Relaxed point defects in CaZnC2O6 (R-3)

Each is one defect in a periodic cell, named by the atoms that it adds and removes. Nearby atoms may have rearranged, and its site needn't be the most stable one. Unless it was free, the lattice is the bulk crystal's, which may come from another functional.

One O vacancy (C16Ca8O47Zn8, charge +2), loosely relaxed in r2SCAN:
79
Lattice="-4.8113 -8.3335 0 -9.6227 0 0 -4.8113 -2.7778 -10.6752" pbc="T T T"
Ca -14.425 -2.818 -10.646
O -8.984 -6.667 -9.395
O -10.89 -5.521 -9.389
C -9.604 -5.542 -9.386
O -8.941 -4.442 -9.396
C -16.858 -9.731 -9.184
O -13.27 -9.624 -9.233
O -16.121 -8.674 -9.243
O -13.88 -6.667 -9.196
O -6.106 -5.417 -9.162
O -11.497 -2.565 -9.226
C -11.99 -9.71 -9.118
O -8.526 -9.635 -9.143
O -11.279 -8.632 -9.146
C -14.444 -5.517 -9.084
O -6.584 -2.523 -9.022
O -13.743 -4.432 -8.943
Zn -9.565 -8.137 -8.2
Zn -11.843 -4.298 -8.162
Zn -7.401 -4.199 -8.145
Zn -14.443 -8.348 -8.023
O -7.796 -5.778 -6.851
O -10.338 -3.865 -6.854
O -8.044 -8.008 -6.829
O -10.759 -7.109 -6.826
C -7.282 -6.959 -6.83
C -12.04 -6.94 -6.786
O -12.537 -5.743 -6.757
O -8.313 -2.921 -6.787
C -9.603 -2.803 -6.818
O -13.097 -2.697 -6.753
O -14.95 -9.966 -6.749
O -12.825 -7.962 -6.696
O -15.626 -7.12 -6.727
C -4.548 -3.133 -6.639
O -5.613 -3.58 -6.486
Ca -9.655 -5.59 -5.315
Ca -7.076 -9.525 -5.218
Ca -14.422 -5.806 -5.187
Ca -7.335 -1.377 -5.216
O -4.376 -1.234 -4.172
O -3.732 -4.033 -4.079
C -9.639 -8.36 -4.012
O -10.912 -8.165 -3.978
O -8.823 -7.364 -3.978
C -12.065 -4.148 -3.968
O -11.323 -3.095 -3.965
O -11.531 -5.32 -3.929
O -6.706 -5.346 -3.933
C -7.254 -4.177 -3.892
O -8.539 -4.064 -3.922
O -6.525 -3.114 -3.891
C -14.392 -8.343 -3.755
O -6.036 -8.127 -3.786
O -13.587 -7.348 -3.788
O -9.134 -1.212 -3.825
Zn -9.638 -2.802 -2.651
Zn -4.833 -2.794 -2.726
Zn -11.995 -6.92 -2.614
Zn -7.21 -6.935 -2.613
O -10.364 -6.585 -1.497
O -8.327 -5.702 -1.48
C -9.602 -5.553 -1.514
O -10.111 -4.374 -1.469
O -5.374 -4.385 -1.475
O -3.169 -2.475 -1.536
O -5.924 -1.496 -1.502
C -2.433 -1.42 -1.477
O -7.781 -8.58 -1.449
O -12.541 -8.529 -1.375
O -13.148 -5.645 -1.406
C -4.811 -5.544 -1.428
O -7.97 -2.415 -1.36
O -10.773 -1.551 -1.378
C -7.205 -1.377 -1.437
O -5.549 -6.605 -1.342
Ca -9.673 -8.26 -0.092
Ca -7.257 -4.238 -0.069
Ca -11.929 -4.137 -0.088

One O vacancy (C16Ca8O47Zn8, charge +1, atomic moments summing to 0.6 μB), relaxed in r2SCAN:
79
Lattice="-4.8113 -8.3335 0 -9.6227 0 0 -4.8113 -2.7778 -10.6752" pbc="T T T"
Ca -14.417 -2.81 -10.66
O -13.281 -9.6 -9.256
O -9.017 -6.654 -9.349
O -10.901 -5.464 -9.295
C -9.615 -5.511 -9.302
O -8.919 -4.43 -9.302
C -16.86 -9.723 -9.201
C -12.001 -9.704 -9.172
O -8.526 -9.603 -9.197
O -16.109 -8.677 -9.243
O -11.273 -8.634 -9.189
O -13.903 -6.717 -9.207
O -6.108 -5.433 -9.184
O -11.521 -2.565 -9.238
C -14.446 -5.55 -9.141
O -13.714 -4.486 -9.097
O -6.616 -2.526 -9.128
Zn -9.566 -8.174 -8.175
Zn -11.958 -4.226 -8.05
Zn -7.301 -4.176 -8.061
Zn -14.443 -8.347 -8.004
O -14.988 -9.958 -6.788
O -8.005 -8.016 -6.825
O -10.721 -7.159 -6.792
C -12.009 -7.008 -6.791
C -7.252 -6.959 -6.818
O -12.519 -5.821 -6.759
O -7.788 -5.786 -6.82
O -10.363 -3.853 -6.803
O -8.342 -2.901 -6.784
C -9.629 -2.791 -6.813
O -12.769 -8.048 -6.746
O -15.595 -7.094 -6.741
O -13.159 -2.835 -6.746
C -4.775 -2.805 -6.714
O -5.629 -3.705 -6.618
Ca -7.166 -9.651 -5.293
Ca -14.422 -5.62 -5.287
Ca -9.644 -5.584 -5.328
Ca -7.213 -1.445 -5.279
O -10.922 -8.179 -3.951
O -4.347 -1.206 -4.033
C -9.642 -8.342 -3.943
O -6.066 -8.22 -3.85
O -13.667 -7.288 -3.876
O -8.854 -7.324 -3.933
O -6.688 -5.363 -3.918
O -11.493 -5.32 -3.907
C -7.233 -4.194 -3.87
C -12.036 -4.149 -3.9
O -8.516 -4.073 -3.913
O -3.699 -4.039 -3.945
O -11.295 -3.093 -3.917
O -6.497 -3.136 -3.851
O -9.059 -1.179 -3.894
C -14.407 -8.339 -3.847
Zn -12.023 -6.927 -2.667
Zn -9.617 -2.771 -2.676
Zn -4.82 -2.793 -2.669
Zn -7.199 -6.961 -2.649
O -10.368 -6.58 -1.478
O -8.32 -5.696 -1.465
C -9.599 -5.549 -1.496
O -10.109 -4.366 -1.457
O -3.158 -2.461 -1.47
O -5.924 -1.492 -1.461
C -2.416 -1.407 -1.457
O -7.766 -8.568 -1.433
O -12.549 -8.525 -1.418
O -5.544 -6.623 -1.391
O -13.149 -5.659 -1.424
C -4.812 -5.559 -1.44
O -5.372 -4.398 -1.44
O -7.967 -2.411 -1.393
O -10.755 -1.532 -1.399
C -7.207 -1.369 -1.449
Ca -9.657 -8.271 -0.051
Ca -11.953 -4.158 -0.06
Ca -7.251 -4.189 -0.034

One Ca vacancy (C16Ca7O48Zn8, charge -2), loosely relaxed in r2SCAN:
79
Lattice="-4.8113 -8.3335 0 -9.6227 0 0 -4.8113 -2.7778 -10.6752" pbc="T T T"
Ca -9.624 -2.778 -10.674
O -13.302 -9.585 -9.318
O -16.084 -8.693 -9.322
O -13.923 -6.729 -9.316
C -16.844 -9.752 -9.193
C -12.004 -9.713 -9.194
O -11.288 -8.629 -9.235
O -9.052 -6.715 -9.203
C -9.623 -5.558 -9.187
C -14.46 -5.54 -9.193
O -10.91 -5.478 -9.206
O -6.135 -5.47 -9.238
O -8.907 -4.487 -9.204
O -11.452 -2.581 -9.236
O -8.469 -9.656 -9.063
O -13.749 -4.51 -9.065
O -6.658 -2.512 -9.07
Zn -14.439 -8.341 -8.098
Zn -7.167 -4.15 -8.052
Zn -12.07 -4.139 -8.052
Zn -9.631 -8.39 -8.048
O -15.007 -9.942 -6.817
O -12.762 -8.033 -6.818
O -10.73 -7.098 -6.763
O -15.533 -7.042 -6.819
C -12.017 -6.978 -6.797
C -7.197 -6.925 -6.798
O -7.736 -5.75 -6.767
O -10.402 -3.833 -6.767
C -9.652 -2.781 -6.798
O -10.109 -9.925 -6.674
O -7.944 -7.969 -6.742
O -12.55 -5.809 -6.743
O -5.602 -3.802 -6.674
O -13.157 -2.959 -6.671
O -8.372 -2.9 -6.743
C -4.811 -2.785 -6.712
Ca -14.436 -5.559 -5.345
Ca -9.622 -5.557 -5.342
Ca -12.027 -1.393 -5.345
Ca -7.219 -1.395 -5.345
C -14.433 -8.335 -3.975
O -6.087 -8.16 -4.013
O -13.643 -7.317 -4.013
O -9.134 -1.194 -4.01
C -9.592 -8.338 -3.888
O -10.872 -8.219 -3.942
O -8.843 -7.287 -3.92
O -11.511 -5.369 -3.919
O -6.695 -5.312 -3.944
C -12.047 -4.193 -3.887
C -7.229 -4.142 -3.89
O -3.711 -4.079 -3.867
O -8.515 -4.023 -3.922
O -11.302 -3.147 -3.943
O -6.482 -3.089 -3.871
O -4.239 -1.178 -3.867
Zn -12.077 -6.967 -2.633
Zn -7.173 -6.977 -2.634
Zn -4.807 -2.779 -2.593
Zn -9.612 -2.73 -2.638
O -12.587 -8.606 -1.617
O -5.497 -6.607 -1.621
O -10.777 -1.463 -1.626
O -7.798 -8.535 -1.452
O -10.339 -6.631 -1.484
C -9.622 -5.56 -1.5
O -8.336 -5.641 -1.482
C -4.785 -5.577 -1.494
O -10.193 -4.404 -1.484
O -7.955 -2.489 -1.453
C -7.239 -1.405 -1.494
C -2.402 -1.363 -1.494
O -13.11 -5.644 -1.449
O -5.321 -4.387 -1.371
O -3.162 -2.422 -1.364
O -5.941 -1.531 -1.371
Ca -12.024 -4.174 -0.002
Ca -7.219 -4.17 -0.003

One Ca vacancy (C16Ca7O48Zn8, charge -1, atomic moments summing to 0.9 μB), loosely relaxed in r2SCAN:
79
Lattice="-4.8113 -8.3335 0 -9.6227 0 0 -4.8113 -2.7778 -10.6752" pbc="T T T"
O -13.301 -9.583 -9.312
O -16.091 -8.698 -9.306
O -13.93 -6.726 -9.31
C -16.846 -9.758 -9.193
C -12.005 -9.712 -9.194
O -11.283 -8.635 -9.235
O -9.055 -6.718 -9.209
C -9.624 -5.56 -9.192
C -14.462 -5.538 -9.196
O -10.91 -5.476 -9.211
O -6.131 -5.454 -9.243
O -8.904 -4.49 -9.212
O -11.462 -2.584 -9.234
O -8.473 -9.649 -9.079
O -13.743 -4.509 -9.077
O -6.665 -2.516 -9.079
Zn -14.437 -8.339 -8.066
Zn -9.632 -8.374 -8.026
Zn -12.067 -4.163 -8.028
Zn -7.189 -4.151 -8.03
O -15.013 -9.945 -6.826
O -12.761 -8.035 -6.825
O -7.944 -7.977 -6.756
O -10.734 -7.092 -6.765
O -15.537 -7.041 -6.823
C -12.02 -6.978 -6.803
C -7.201 -6.928 -6.805
O -12.561 -5.812 -6.753
O -7.741 -5.755 -6.769
O -10.404 -3.835 -6.771
C -9.655 -2.782 -6.803
O -10.113 -9.925 -6.686
O -5.602 -3.804 -6.684
O -13.157 -2.955 -6.684
O -8.376 -2.899 -6.746
C -4.812 -2.785 -6.722
Ca -14.434 -5.559 -5.343
Ca -9.623 -5.559 -5.342
Ca -12.029 -1.393 -5.341
Ca -7.217 -1.393 -5.343
C -14.433 -8.334 -3.963
O -6.087 -8.164 -4
O -13.643 -7.315 -4.001
O -9.132 -1.193 -3.998
C -9.589 -8.338 -3.881
O -10.868 -8.222 -3.939
O -8.84 -7.285 -3.914
O -11.504 -5.362 -3.916
O -6.684 -5.305 -3.932
C -12.044 -4.188 -3.88
C -7.226 -4.14 -3.883
O -3.708 -4.078 -3.862
O -8.512 -4.027 -3.921
O -11.301 -3.139 -3.929
O -6.485 -3.083 -3.86
O -4.233 -1.176 -3.857
Zn -12.053 -6.967 -2.659
Zn -7.176 -6.953 -2.66
Zn -9.613 -2.747 -2.661
Zn -4.81 -2.782 -2.618
O -12.58 -8.601 -1.608
O -5.502 -6.609 -1.61
O -10.77 -1.468 -1.608
O -7.782 -8.534 -1.455
O -10.341 -6.628 -1.476
C -9.621 -5.557 -1.496
O -8.335 -5.642 -1.477
C -4.783 -5.58 -1.491
O -10.19 -4.4 -1.479
O -7.962 -2.482 -1.454
C -7.24 -1.405 -1.494
C -2.398 -1.36 -1.495
O -13.114 -5.665 -1.445
O -5.318 -4.393 -1.377
O -3.154 -2.42 -1.383
O -5.945 -1.534 -1.376
Ca -12.028 -4.169 -0.007
Ca -7.219 -4.169 -0.005
Ca -4.811 -0.004 -0.008

One Zn vacancy (C16Ca8O48Zn7, charge -2), relaxed in r2SCAN:
79
Lattice="-4.8113 -8.3335 0 -9.6227 0 0 -4.8113 -2.7778 -10.6752" pbc="T T T"
C -16.827 -9.705 -9.259
C -12.051 -9.718 -9.257
O -8.493 -9.577 -9.323
O -11.312 -8.665 -9.279
C -14.427 -5.578 -9.259
O -6.086 -5.46 -9.284
O -13.672 -4.526 -9.322
O -6.702 -2.564 -9.319
O -11.477 -2.541 -9.282
O -13.334 -9.624 -9.233
O -16.101 -8.642 -9.234
O -13.868 -6.738 -9.233
O -9.018 -6.692 -9.058
O -10.905 -5.509 -9.055
O -8.937 -4.465 -9.059
C -9.62 -5.555 -9.044
Zn -14.433 -8.334 -8.012
Zn -9.624 -8.335 -8.007
Zn -12.028 -4.165 -8.007
Zn -7.214 -4.164 -8.006
O -13.149 -2.825 -6.952
C -4.811 -2.779 -6.962
O -10.224 -9.974 -6.945
O -5.494 -3.868 -6.95
O -14.995 -9.928 -6.79
O -12.77 -8.022 -6.789
O -15.532 -7.049 -6.791
C -12.042 -6.961 -6.76
C -7.193 -6.951 -6.761
C -9.627 -2.755 -6.759
O -7.935 -8.002 -6.736
O -10.754 -7.092 -6.692
O -12.58 -5.79 -6.735
O -7.725 -5.77 -6.694
O -10.383 -3.806 -6.693
O -8.345 -2.874 -6.733
Ca -11.911 -9.69 -5.295
Ca -9.62 -5.556 -5.286
Ca -4.896 -5.47 -5.296
Ca -12.062 -1.508 -5.297
O -9.197 -9.406 -4.253
O -13.164 -3.982 -4.277
O -6.497 -3.271 -4.27
C -14.435 -8.336 -3.989
C -9.665 -8.277 -3.955
O -6.099 -8.236 -4.01
O -13.704 -7.272 -4.008
C -11.957 -4.151 -3.967
C -7.24 -4.237 -3.961
O -9.065 -1.167 -4.007
O -11.196 -3.097 -3.853
O -10.96 -8.152 -3.844
O -8.93 -7.215 -3.836
O -6.699 -5.421 -3.845
O -11.415 -5.323 -3.846
O -8.526 -4.129 -3.838
Zn -12.02 -6.947 -2.674
Zn -7.215 -6.94 -2.67
Zn -9.632 -2.784 -2.67
O -12.639 -8.574 -1.502
O -7.728 -8.451 -1.487
O -5.497 -6.666 -1.504
O -13.08 -5.748 -1.498
O -8.065 -2.466 -1.488
O -10.724 -1.427 -1.507
C -9.621 -5.556 -1.354
C -4.75 -5.615 -1.379
C -7.297 -1.417 -1.372
C -2.386 -1.306 -1.377
O -10.339 -6.628 -1.336
O -8.333 -5.64 -1.332
O -10.193 -4.397 -1.337
O -5.202 -4.484 -1.059
O -3.136 -2.265 -1.061
O -6.095 -1.596 -1.049
Ca -14.435 -8.335 -0.058
Ca -2.536 -4.19 -0.047
Ca -7.171 -4.045 -0.048
Ca -4.731 -0.099 -0.047

One Zn vacancy (C16Ca8O48Zn7, charge -1, atomic moments summing to 0.9 μB), loosely relaxed in r2SCAN:
79
Lattice="-4.8113 -8.3335 0 -9.6227 0 0 -4.8113 -2.7778 -10.6752" pbc="T T T"
Ca -12 -6.837 -10.667
C -16.825 -9.711 -9.257
C -12.049 -9.717 -9.253
O -8.49 -9.569 -9.318
O -11.303 -8.668 -9.28
C -14.433 -5.573 -9.259
O -6.092 -5.454 -9.286
O -13.67 -4.527 -9.325
O -6.711 -2.567 -9.313
O -11.479 -2.548 -9.283
O -13.332 -9.618 -9.234
O -16.092 -8.653 -9.236
O -13.887 -6.739 -9.237
O -9.029 -6.698 -9.075
C -9.623 -5.556 -9.06
O -10.908 -5.501 -9.072
O -8.927 -4.474 -9.077
Zn -14.433 -8.334 -8.013
Zn -9.624 -8.335 -8.007
Zn -12.028 -4.166 -8.008
Zn -7.213 -4.166 -8.007
O -10.212 -9.969 -6.925
O -5.504 -3.86 -6.927
O -13.146 -2.833 -6.934
C -4.808 -2.778 -6.943
O -14.975 -9.927 -6.788
O -12.779 -8.012 -6.788
O -15.536 -7.059 -6.79
C -12.046 -6.955 -6.762
C -7.195 -6.952 -6.763
C -9.62 -2.76 -6.76
O -7.944 -7.998 -6.733
O -10.76 -7.101 -6.695
O -12.577 -5.782 -6.733
O -7.719 -5.767 -6.697
O -10.385 -3.803 -6.691
O -8.339 -2.882 -6.73
Ca -11.928 -9.675 -5.338
Ca -9.621 -5.563 -5.341
Ca -4.892 -5.495 -5.346
Ca -12.039 -1.49 -5.347
O -9.152 -9.394 -4.21
O -13.167 -4.007 -4.248
O -6.53 -3.238 -4.228
C -14.427 -8.33 -3.974
O -6.089 -8.223 -4.01
O -13.692 -7.267 -3.987
O -9.059 -1.161 -3.985
C -9.647 -8.275 -3.931
C -11.956 -4.152 -3.947
C -7.251 -4.224 -3.939
O -10.942 -8.166 -3.839
O -8.927 -7.202 -3.811
O -6.691 -5.396 -3.835
O -11.396 -5.312 -3.832
O -8.541 -4.145 -3.822
O -11.217 -3.08 -3.829
Zn -12.023 -6.946 -2.673
Zn -7.213 -6.937 -2.672
Zn -9.633 -2.782 -2.67
O -12.659 -8.585 -1.517
O -7.731 -8.471 -1.502
O -5.5 -6.679 -1.532
O -13.095 -5.734 -1.501
O -8.044 -2.485 -1.514
O -10.712 -1.409 -1.524
O -10.35 -6.635 -1.359
C -9.629 -5.562 -1.37
C -4.766 -5.616 -1.401
O -10.199 -4.404 -1.361
C -7.3 -1.417 -1.394
C -2.377 -1.318 -1.397
O -8.343 -5.651 -1.334
O -5.244 -4.495 -1.101
O -3.107 -2.295 -1.097
O -6.095 -1.573 -1.078
Ca -4.81 -8.326 -0.005
Ca -2.521 -4.203 -0.006
Ca -4.732 -0.082 -0.001

One C vacancy (C15Ca8O48Zn8, charge -4), loosely relaxed in r2SCAN:
79
Lattice="-4.8113 -8.3335 0 -9.6227 0 0 -4.8113 -2.7778 -10.6752" pbc="T T T"
Ca -14.356 -10.982 -10.575
Ca -16.761 -7.071 -10.578
Ca -12.182 -6.946 -10.575
Ca -4.813 -2.778 -10.637
O -13.171 -9.253 -9.507
O -15.874 -8.962 -9.496
O -14.267 -6.774 -9.499
O -11.526 -10.764 -9.371
O -17.998 -9.647 -9.361
O -13.785 -4.593 -9.365
C -16.748 -9.902 -9.341
C -11.921 -9.551 -9.348
O -11.082 -8.57 -9.267
C -14.636 -5.542 -9.344
O -6.283 -5.308 -9.267
O -11.497 -2.784 -9.261
O -9.035 -6.709 -9.21
C -9.623 -5.559 -9.199
O -10.912 -5.493 -9.208
O -8.922 -4.477 -9.212
Zn -14.44 -8.332 -7.837
Zn -9.561 -8.319 -7.833
Zn -12.029 -4.234 -7.825
Zn -7.263 -4.122 -7.83
O -12.868 -6.078 -7.263
O -8.45 -2.486 -7.27
O -7.551 -8.104 -7.25
C -12.12 -7.046 -6.915
C -7.087 -6.968 -6.913
C -9.661 -2.649 -6.914
O -15.223 -9.927 -6.812
O -12.658 -8.224 -6.817
O -15.421 -6.843 -6.815
O -10.872 -6.858 -6.699
O -7.876 -5.979 -6.71
O -10.122 -3.824 -6.696
O -9.732 -9.342 -6.315
O -6.291 -3.755 -6.309
O -12.842 -3.57 -6.313
Ca -4.741 -5.012 -5.599
Ca -6.783 -1.72 -5.6
Ca -2.909 -1.601 -5.597
Ca -9.623 -5.557 -5.311
C -14.432 -8.333 -3.968
O -6.102 -8.298 -3.971
O -13.755 -7.232 -3.97
O -9.005 -1.138 -3.972
O -8.895 -7.314 -3.919
O -11.508 -5.309 -3.917
O -8.47 -4.047 -3.919
C -9.636 -8.377 -3.782
O -10.914 -8.286 -3.818
O -6.618 -5.31 -3.827
C -7.178 -4.157 -3.785
C -12.06 -4.135 -3.782
O -11.344 -3.074 -3.82
O -3.707 -4.08 -3.601
O -6.494 -3.086 -3.602
O -4.24 -1.173 -3.604
Zn -12.098 -6.964 -2.793
Zn -7.164 -6.999 -2.797
Zn -9.602 -2.702 -2.797
Zn -4.815 -2.779 -2.488
C -9.62 -5.555 -1.564
O -10.347 -6.62 -1.539
O -8.333 -5.651 -1.546
O -10.179 -4.391 -1.542
O -7.722 -8.561 -1.388
O -12.58 -8.518 -1.417
O -5.575 -6.637 -1.423
O -13.176 -5.699 -1.38
C -4.838 -5.577 -1.377
O -7.968 -2.405 -1.379
O -10.711 -1.511 -1.423
C -7.22 -1.354 -1.374
C -2.374 -1.401 -1.38
O -5.385 -4.416 -1.26
O -3.108 -2.454 -1.26
O -5.942 -1.462 -1.257

One C vacancy (C15Ca8O48Zn8, charge -3, atomic moments summing to 0.9 μB), loosely relaxed in r2SCAN:
79
Lattice="-4.8113 -8.3335 0 -9.6227 0 0 -4.8113 -2.7778 -10.6752" pbc="T T T"
Ca -14.311 -11.074 -10.628
Ca -9.642 -11.098 -10.63
Ca -16.831 -6.998 -10.636
Ca -12.109 -7.012 -10.61
O -13.224 -9.339 -9.485
O -8.387 -9.61 -9.353
O -6.784 -2.535 -9.376
C -16.737 -9.77 -9.303
C -11.98 -9.644 -9.345
O -15.957 -8.743 -9.349
O -11.114 -8.685 -9.279
O -14.008 -6.721 -9.286
C -14.505 -5.53 -9.269
O -6.161 -5.368 -9.312
O -13.724 -4.51 -9.283
O -11.414 -2.622 -9.284
O -9.089 -6.761 -9.225
C -9.652 -5.6 -9.182
O -10.943 -5.506 -9.16
O -8.926 -4.535 -9.22
Zn -9.525 -8.44 -7.899
Zn -14.454 -8.29 -7.86
Zn -12.089 -4.149 -7.924
Zn -7.247 -4.136 -7.87
O -8.523 -2.567 -7.195
O -7.677 -8.064 -6.983
O -12.665 -8.183 -6.862
C -7.147 -6.91 -6.874
C -9.753 -2.639 -6.902
O -15.242 -9.874 -6.8
C -12.01 -7.069 -6.806
O -15.478 -6.805 -6.839
O -12.624 -5.95 -6.837
O -7.911 -5.882 -6.811
O -10.724 -7.088 -6.702
O -10.321 -3.785 -6.712
O -13.057 -3.311 -6.526
O -9.683 -9.648 -6.439
O -6.337 -3.746 -6.309
Ca -4.796 -4.988 -5.597
Ca -6.873 -1.753 -5.6
Ca -2.786 -1.531 -5.472
Ca -9.643 -5.525 -5.364
C -14.43 -8.351 -3.991
O -6.104 -8.316 -4.004
O -13.758 -7.251 -3.978
O -8.914 -7.302 -3.969
O -9.007 -1.16 -4.006
O -10.933 -8.279 -3.881
O -11.485 -5.317 -3.896
O -6.618 -5.32 -3.858
O -8.476 -4.063 -3.93
C -9.655 -8.359 -3.814
C -7.185 -4.17 -3.804
C -12.032 -4.145 -3.791
O -11.306 -3.087 -3.849
O -3.685 -4.057 -3.676
O -6.503 -3.097 -3.617
O -4.262 -1.158 -3.633
Zn -12.104 -6.982 -2.787
Zn -7.164 -6.997 -2.827
Zn -9.565 -2.725 -2.775
Zn -4.822 -2.777 -2.522
O -7.689 -8.533 -1.454
O -10.351 -6.636 -1.49
O -8.331 -5.677 -1.547
C -9.617 -5.575 -1.521
O -10.163 -4.403 -1.466
O -10.694 -1.506 -1.458
O -12.598 -8.549 -1.425
O -5.561 -6.629 -1.442
O -13.15 -5.709 -1.429
C -4.81 -5.583 -1.415
O -7.978 -2.438 -1.356
C -7.236 -1.381 -1.372
C -2.352 -1.377 -1.437
O -5.339 -4.411 -1.295
O -3.11 -2.416 -1.319
O -5.955 -1.491 -1.27

One interstitial O atom (C16Ca8O49Zn8, charge -2), relaxed in r2SCAN:
81
Lattice="-4.8113 -8.3335 0 -9.6227 0 0 -4.8113 -2.7778 -10.6752" pbc="T T T"
Ca -7.268 -7.003 -10.65
Ca -12.055 -6.874 -10.649
Ca -9.545 -2.793 -10.649
Ca -4.815 -2.778 -10.645
O -8.443 -9.49 -9.462
O -13.622 -4.612 -9.46
O -6.815 -2.571 -9.463
O -11.326 -8.684 -9.395
O -6.069 -5.468 -9.393
O -11.478 -2.522 -9.393
C -16.799 -9.676 -9.319
C -12.095 -9.711 -9.318
C -14.417 -5.616 -9.318
O -13.373 -9.576 -9.186
O -16.044 -8.636 -9.19
O -13.894 -6.791 -9.19
O -9.082 -6.727 -9.151
O -10.908 -5.442 -9.155
O -8.884 -4.504 -9.154
C -9.625 -5.557 -9.126
Zn -9.611 -8.406 -8.036
Zn -12.096 -4.142 -8.035
Zn -7.166 -4.121 -8.036
Zn -14.439 -8.334 -7.879
O -10.319 -9.975 -7.18
O -5.455 -3.949 -7.173
O -13.104 -2.751 -7.172
C -4.814 -2.779 -6.751
O -15.031 -9.952 -6.719
O -12.735 -8.042 -6.721
O -7.934 -7.991 -6.716
O -10.735 -7.069 -6.74
O -15.538 -7.008 -6.719
C -12.024 -6.97 -6.741
C -7.199 -6.929 -6.741
O -12.575 -5.801 -6.716
O -7.76 -5.763 -6.742
O -10.378 -3.838 -6.742
O -8.36 -2.878 -6.716
C -9.647 -2.771 -6.742
Ca -9.626 -5.556 -5.369
Ca -4.843 -5.258 -5.385
O -4.817 -2.773 -5.373
Ca -2.648 -1.568 -5.385
Ca -6.944 -1.51 -5.39
C -14.436 -8.334 -3.976
O -6.106 -8.289 -3.981
O -13.751 -7.236 -3.983
O -9.014 -1.142 -3.977
O -10.865 -8.24 -3.862
O -8.885 -7.196 -3.854
O -11.415 -5.377 -3.851
O -6.68 -5.29 -3.864
O -8.573 -4.096 -3.854
O -11.325 -3.141 -3.863
C -9.58 -8.279 -3.733
C -12.005 -4.232 -3.732
C -7.287 -4.155 -3.735
O -3.644 -4.203 -3.543
O -6.633 -3.076 -3.544
O -4.161 -1.053 -3.542
Zn -12.077 -6.977 -2.724
Zn -7.167 -6.966 -2.723
Zn -9.623 -2.724 -2.721
Zn -4.813 -2.777 -2.636
O -12.601 -8.546 -1.488
O -5.546 -6.638 -1.488
O -10.722 -1.486 -1.487
O -7.698 -8.501 -1.408
O -10.354 -6.622 -1.398
O -13.136 -5.748 -1.408
O -8.335 -5.658 -1.398
C -9.623 -5.557 -1.418
C -4.792 -5.598 -1.425
O -10.179 -4.39 -1.399
O -8.032 -2.42 -1.405
C -7.264 -1.386 -1.423
C -2.378 -1.352 -1.424
O -5.301 -4.418 -1.304
O -3.146 -2.381 -1.303
O -5.988 -1.534 -1.303

One interstitial O atom (C16Ca8O49Zn8, charge -1, atomic moments summing to 0.9 μB), relaxed in r2SCAN:
81
Lattice="-4.8113 -8.3335 0 -9.6227 0 0 -4.8113 -2.7778 -10.6752" pbc="T T T"
Ca -14.427 -11.092 -10.653
Ca -7.254 -6.983 -10.673
Ca -12.012 -6.86 -10.66
O -6.76 -2.544 -9.451
O -6.051 -5.451 -9.4
C -12.063 -9.694 -9.318
O -8.477 -9.58 -9.334
O -11.306 -8.656 -9.336
C -14.398 -5.591 -9.296
O -13.619 -4.563 -9.338
C -16.822 -9.718 -9.246
O -13.347 -9.567 -9.24
O -16.069 -8.671 -9.237
O -13.872 -6.767 -9.229
O -9.073 -6.721 -9.177
C -9.634 -5.558 -9.159
O -8.892 -4.499 -9.233
O -11.485 -2.564 -9.239
O -10.909 -5.444 -9.14
Zn -7.242 -4.143 -8.112
Zn -9.63 -8.372 -8.027
Zn -14.399 -8.329 -7.961
Zn -12.104 -4.112 -7.929
O -5.437 -3.9 -7.345
O -10.196 -9.904 -6.96
O -14.962 -9.942 -6.763
O -7.92 -7.976 -6.775
O -15.515 -7.035 -6.784
C -12.009 -6.965 -6.755
C -7.179 -6.925 -6.803
O -7.713 -5.748 -6.78
O -10.347 -3.831 -6.753
O -8.319 -2.894 -6.794
C -9.605 -2.778 -6.79
O -12.728 -8.034 -6.733
O -10.723 -7.059 -6.745
O -12.57 -5.801 -6.73
O -13.131 -2.876 -6.708
C -4.868 -2.789 -6.68
O -5.445 -3.228 -5.48
Ca -9.58 -5.561 -5.36
Ca -4.834 -5.455 -5.359
Ca -12.03 -1.399 -5.352
Ca -7.085 -1.494 -5.326
C -14.403 -8.297 -3.921
C -9.601 -8.349 -3.856
O -10.885 -8.235 -3.867
O -6.069 -8.19 -3.945
O -8.856 -7.297 -3.912
O -13.677 -7.233 -3.944
O -11.406 -5.333 -3.88
O -8.564 -4.051 -3.878
O -11.301 -3.098 -3.871
O -4.256 -1.19 -3.858
O -9.04 -1.131 -3.926
O -6.687 -5.273 -3.838
C -11.996 -4.184 -3.804
C -7.283 -4.136 -3.687
O -3.651 -4.138 -3.711
O -6.655 -3.067 -3.392
Zn -12.008 -6.935 -2.701
Zn -7.192 -6.937 -2.671
Zn -9.626 -2.728 -2.675
Zn -4.804 -2.811 -2.614
O -7.815 -8.534 -1.498
O -5.525 -6.653 -1.462
O -10.778 -1.449 -1.498
C -2.437 -1.359 -1.483
O -12.535 -8.491 -1.442
O -10.323 -6.587 -1.427
O -13.114 -5.738 -1.417
O -8.31 -5.617 -1.434
C -4.774 -5.607 -1.417
C -9.599 -5.521 -1.443
O -10.16 -4.359 -1.409
O -3.165 -2.421 -1.39
C -7.251 -1.355 -1.371
O -5.286 -4.431 -1.302
O -8.077 -2.343 -1.302
O -5.981 -1.553 -1.275
Ca -9.602 -0.041 -0.002
